Relaxed crystal structures

ZrMo3O8 (P3m1), relaxed in r2SCAN:
{"group": "P3m1", "cell": {"a": 5.707, "c": 4.924}, "sites": [["Zr", "1c", "2/3", "1/3", 0.99], ["Mo", "3d", 0.1481, -0.1481, 0.5179], ["O", "1a", 0, 0, 0.8024], ["O", "1b", "1/3", "2/3", 0.3258], ["O", "3d", 0.499, -0.499, 0.7391], ["O", "3d", 0.8323, -0.8323, 0.2727]]}

ZrMo3O8 (P-3m1), relaxed in r2SCAN:
{"group": "P-3m1", "cell": {"a": 5.704, "c": 9.839}, "sites": [["Zr", "1a", 0, 0, 0], ["Zr", "1b", 0, 0, 0.5], ["Mo", "6i", 0.482, -0.482, 0.2566], ["O", "2d", "1/3", "2/3", 0.3985], ["O", "2d", "2/3", "1/3", 0.1592], ["O", "6i", 0.8347, -0.8347, 0.3632], ["O", "6i", 0.1677, -0.1677, 0.1304]]}

MoO3 (P63cm), relaxed in r2SCAN:
{"group": "P6_3cm", "cell": {"a": 7.4, "c": 7.731}, "sites": [["Mo", "6c", 0.4614, 0, 0.28], ["O", "6c", 0.4949, 0, 0.5027], ["O", "12d", 0.424, 0.2156, 0.2511]]}
